Relaxed structures: P63mc GaN(11-20) on P63/mmc K3P(10-10)

2 cells of GaN(11-20) on 1 of K3P(10-10), with [1-100] along [1-210]; the film is strained by +2.4% and −3.8% in the plane and +0.4% along its normal. The learned potential PET-MAD placed the film on the substrate, for up to three pairs of terminations. DFT then relaxed up to 6 Å on each side of the interface, with the rest of the substrate held and the rest of the film rigid, and the same atoms of each slab alone.

The interface (48 Ga, 30 K, 48 N and 10 P atoms), relaxed in r2SCAN+rVV10:
136
Lattice="5.6418 0 0 0 9.967 0 0 0 57.6" pbc="T T F"
K 2.826 7.478 7.191
K 5.64 0.736 8.719
K 5.637 4.244 8.71
P 5.631 7.471 8.961
P 2.815 2.488 10.339
K 2.814 5.769 10.51
K 2.818 9.175 10.517
K 5.638 2.49 12.01
K 0 7.466 12.175
K 2.821 0.808 13.745
K 2.821 4.175 13.745
P 2.821 7.475 13.745
P 0 2.492 15.373
K 0 5.792 15.373
K 0 9.159 15.373
K 2.821 2.492 17.002
K 2.821 7.475 17.002
K 0 0.808 18.631
K 0 4.175 18.631
P 0 7.475 18.631
P 2.821 2.492 20.259
K 2.821 5.792 20.259
K 2.821 9.159 20.259
K 0 2.492 21.888
K 0 7.475 21.888
K 2.821 0.808 23.516
K 2.821 4.175 23.516
P 2.821 7.475 23.516
P 0 2.492 25.145
K 0 5.792 25.145
K 0 9.159 25.145
K 2.847 2.779 26.839
K 2.786 7.53 26.835
K 5.566 0.956 28.03
P 5.579 7.739 28.355
K 0.293 4.508 28.768
P 2.735 2.75 30.056
K 2.444 9.213 30.166
K 3.568 5.855 30.425
K 5.209 1.444 31.147
Ga 2.47 2.509 32.455
N 2.622 0.593 32.803
N 0.67 3.123 32.867
N 2.559 5.687 32.879
N 0.65 8.158 32.899
Ga 0.872 4.911 33.088
Ga 2.343 7.466 33.216
Ga 0.964 9.928 33.283
N 3.476 3.095 34.322
Ga 3.525 0.131 34.428
Ga 5.353 2.604 34.421
Ga 3.522 4.999 34.404
N 5.374 0.675 34.511
N 5.365 5.627 34.456
Ga 5.337 7.542 34.454
N 3.517 8.158 34.522
Ga 2.544 2.582 35.966
N 2.557 5.62 36.04
Ga 0.685 0.083 36.123
N 2.546 0.651 36.053
N 0.672 3.142 36.054
Ga 0.685 5.059 36.081
Ga 2.548 7.546 36.112
N 0.678 8.117 36.073
Ga 3.492 0.099 37.646
Ga 5.364 2.585 37.642
N 3.49 3.126 37.618
Ga 3.49 5.047 37.642
N 5.354 0.657 37.67
N 5.355 5.631 37.653
Ga 5.363 7.554 37.66
N 3.508 8.135 37.669
Ga 0.673 0.083 39.243
N 2.541 0.647 39.243
Ga 2.547 2.575 39.243
N 0.681 3.139 39.243
Ga 0.673 5.067 39.243
N 2.541 5.631 39.243
Ga 2.547 7.559 39.243
N 0.681 8.122 39.243
Ga 3.494 0.083 40.84
N 5.362 0.647 40.84
Ga 5.368 2.575 40.841
N 3.502 3.139 40.841
Ga 3.494 5.067 40.84
N 5.362 5.631 40.84
Ga 5.368 7.559 40.841
N 3.502 8.122 40.841
Ga 0.673 0.083 42.437
N 2.541 0.647 42.437
Ga 2.547 2.575 42.438
N 0.681 3.139 42.438
Ga 0.673 5.067 42.437
N 2.541 5.631 42.437
Ga 2.547 7.559 42.438
N 0.681 8.122 42.438
Ga 3.494 0.083 44.035
N 5.362 0.647 44.035
Ga 5.368 2.575 44.035
N 3.502 3.139 44.035
Ga 3.494 5.067 44.035
N 5.362 5.631 44.035
Ga 5.368 7.559 44.035
N 3.502 8.122 44.035
Ga 0.673 0.083 45.632
N 2.541 0.647 45.632
Ga 2.547 2.575 45.633
N 0.681 3.139 45.633
Ga 0.673 5.067 45.632
N 2.541 5.631 45.632
Ga 2.547 7.559 45.633
N 0.681 8.122 45.633
Ga 3.503 0.077 47.202
N 5.371 0.64 47.233
Ga 5.36 2.568 47.203
N 3.492 3.132 47.232
Ga 3.503 5.061 47.202
N 5.371 5.624 47.233
Ga 5.36 7.552 47.203
N 3.492 8.115 47.232
N 2.542 0.65 48.82
N 0.678 3.141 48.822
N 2.542 5.634 48.82
N 0.678 8.125 48.822
Ga 0.693 0.08 48.864
Ga 2.529 2.571 48.863
Ga 0.693 5.063 48.864
Ga 2.529 7.555 48.863
Ga 5.178 2.458 50.191
Ga 3.686 4.95 50.19
Ga 5.178 7.441 50.191
Ga 3.686 9.934 50.19
N 5.39 0.657 50.428
N 3.473 3.149 50.428
N 5.39 5.64 50.428
N 3.473 8.133 50.428

The strained slab of P63mc GaN(11-20) alone (48 Ga and 48 N atoms), relaxed in r2SCAN+rVV10:
96
Lattice="5.6418 0 0 0 9.967 0 0 0 30.72" pbc="T T F"
N 2.557 0.681 6.578
N 0.652 3.173 6.579
N 2.557 5.664 6.578
N 0.652 8.156 6.579
Ga 2.362 2.487 6.796
Ga 0.847 4.978 6.795
Ga 2.362 7.47 6.796
Ga 0.847 9.962 6.795
Ga 3.504 0.105 8.136
Ga 5.347 2.597 8.137
Ga 3.504 5.089 8.136
Ga 5.347 7.581 8.137
N 5.353 0.676 8.181
N 3.498 3.168 8.181
N 5.353 5.66 8.181
N 3.498 8.152 8.181
Ga 0.674 0.101 9.794
N 2.542 0.666 9.773
Ga 2.535 2.593 9.794
N 0.667 3.157 9.774
Ga 0.674 5.084 9.794
N 2.542 5.649 9.773
Ga 2.535 7.576 9.794
N 0.667 8.141 9.774
Ga 3.488 0.105 11.365
N 5.352 0.671 11.372
Ga 5.362 2.597 11.366
N 3.498 3.163 11.372
Ga 3.488 5.089 11.365
N 5.352 5.655 11.372
Ga 5.362 7.58 11.366
N 3.498 8.146 11.372
Ga 0.667 0.106 12.961
N 2.535 0.67 12.961
Ga 2.541 2.597 12.961
N 0.674 3.161 12.961
Ga 0.667 5.089 12.961
N 2.535 5.653 12.961
Ga 2.541 7.581 12.961
N 0.674 8.145 12.961
Ga 3.488 0.106 14.558
N 5.356 0.67 14.558
Ga 5.361 2.597 14.559
N 3.495 3.161 14.559
Ga 3.488 5.089 14.558
N 5.356 5.653 14.558
Ga 5.361 7.581 14.559
N 3.495 8.145 14.559
Ga 0.667 0.106 16.155
N 2.535 0.67 16.155
Ga 2.541 2.597 16.156
N 0.674 3.161 16.156
Ga 0.667 5.089 16.155
N 2.535 5.653 16.155
Ga 2.541 7.581 16.156
N 0.674 8.145 16.156
Ga 3.488 0.106 17.753
N 5.356 0.67 17.753
Ga 5.361 2.597 17.753
N 3.495 3.161 17.753
Ga 3.488 5.089 17.753
N 5.356 5.653 17.753
Ga 5.361 7.581 17.753
N 3.495 8.145 17.753
Ga 0.667 0.106 19.35
N 2.535 0.67 19.35
Ga 0.667 5.089 19.35
N 2.535 5.653 19.35
Ga 2.541 2.597 19.351
N 0.674 3.161 19.351
Ga 2.541 7.581 19.351
N 0.674 8.145 19.351
Ga 3.496 0.099 20.92
Ga 5.354 2.591 20.921
Ga 3.496 5.083 20.92
Ga 5.354 7.574 20.921
N 5.364 0.662 20.951
N 3.486 3.154 20.951
N 5.364 5.646 20.951
N 3.486 8.138 20.951
N 2.536 0.672 22.538
N 0.672 3.163 22.54
N 2.536 5.656 22.538
N 0.672 8.147 22.54
Ga 0.686 0.102 22.582
Ga 2.522 2.594 22.581
Ga 0.686 5.086 22.582
Ga 2.522 7.577 22.581
Ga 5.172 2.48 23.91
Ga 3.679 4.973 23.908
Ga 5.172 7.464 23.91
Ga 3.679 9.956 23.908
N 5.383 0.679 24.146
N 3.467 3.171 24.146
N 5.383 5.663 24.146
N 3.467 8.155 24.146
